Relaxed point defects in SrPdTeO6 (P312)

Each is one defect in a periodic cell, named by the atoms that it adds and removes. Nearby atoms may have rearranged, and its site needn't be the most stable one. Unless it was free, the lattice is the bulk crystal's, which may come from another functional.

Sb in place of one Pd atom (O48Pd7SbSr8Te8, charge +1), loosely relaxed in r2SCAN:
72
Lattice="-5.1928 -8.9942 0 -10.3856 0 0 0 0 -10.8492" pbc="T T T"
O -6.821 -6.254 -9.253
O -4.599 -4.458 -9.25
O -12.297 -8.964 -9.232
O -7.087 -8.947 -9.19
O -9.401 -7.351 -9.235
O -14.539 -7.282 -9.249
O -12.077 -6.165 -9.192
O -9.721 -4.452 -9.228
O -11.981 -2.852 -9.226
O -6.8 -2.885 -9.188
O -9.458 -1.694 -9.226
O -4.263 -1.675 -9.232
Te -12.934 -7.523 -8.137
Te -7.833 -7.521 -8.14
Pd -10.385 -5.986 -8.139
Sb -5.192 -5.998 -8.138
Te -10.388 -2.998 -8.139
Te -5.192 -2.948 -8.138
Pd -7.797 -1.503 -8.138
Pd -2.586 -1.505 -8.139
O -13.68 -8.947 -7.083
O -8.691 -6.16 -7.089
O -8.792 -2.85 -7.055
O -3.583 -2.883 -7.088
O -11.309 -1.691 -7.051
O -8.472 -8.963 -7.046
O -11.366 -7.352 -7.043
O -6.231 -7.28 -7.027
O -13.947 -6.255 -7.026
O -11.05 -4.453 -7.05
O -5.784 -4.458 -7.025
O -6.123 -1.677 -7.042
Sr -12.961 -4.494 -5.391
Sr -7.804 -4.484 -5.391
Sr -10.392 -0.021 -5.39
Sr -5.193 -0.004 -5.383
O -7.126 -8.951 -3.803
O -12.321 -8.949 -3.802
O -14.577 -7.35 -3.801
O -9.38 -7.346 -3.801
O -12.055 -6.194 -3.804
O -6.862 -6.19 -3.805
O -9.723 -4.453 -3.803
O -4.526 -4.455 -3.803
O -6.785 -2.851 -3.801
O -11.977 -2.849 -3.801
O -9.457 -1.698 -3.803
O -4.265 -1.7 -3.803
Te -12.985 -7.494 -2.714
Te -7.786 -7.495 -2.715
Pd -10.385 -5.998 -2.714
Pd -5.193 -5.997 -2.714
Te -10.386 -2.999 -2.714
Te -5.192 -3.002 -2.714
Pd -7.787 -1.499 -2.714
Pd -2.596 -1.5 -2.714
O -13.644 -8.95 -1.624
O -8.448 -8.95 -1.625
O -11.391 -7.345 -1.628
O -6.194 -7.348 -1.626
O -13.906 -6.189 -1.625
O -8.713 -6.192 -1.627
O -11.046 -4.453 -1.625
O -5.858 -4.455 -1.624
O -8.794 -2.848 -1.627
O -3.6 -2.85 -1.627
O -11.311 -1.697 -1.625
O -6.117 -1.698 -1.626
Sr -12.966 -4.483 -0.038
Sr -7.809 -4.494 -0.037
Sr -10.379 -0.021 -0.038
Sr -5.19 -0.002 -0.045
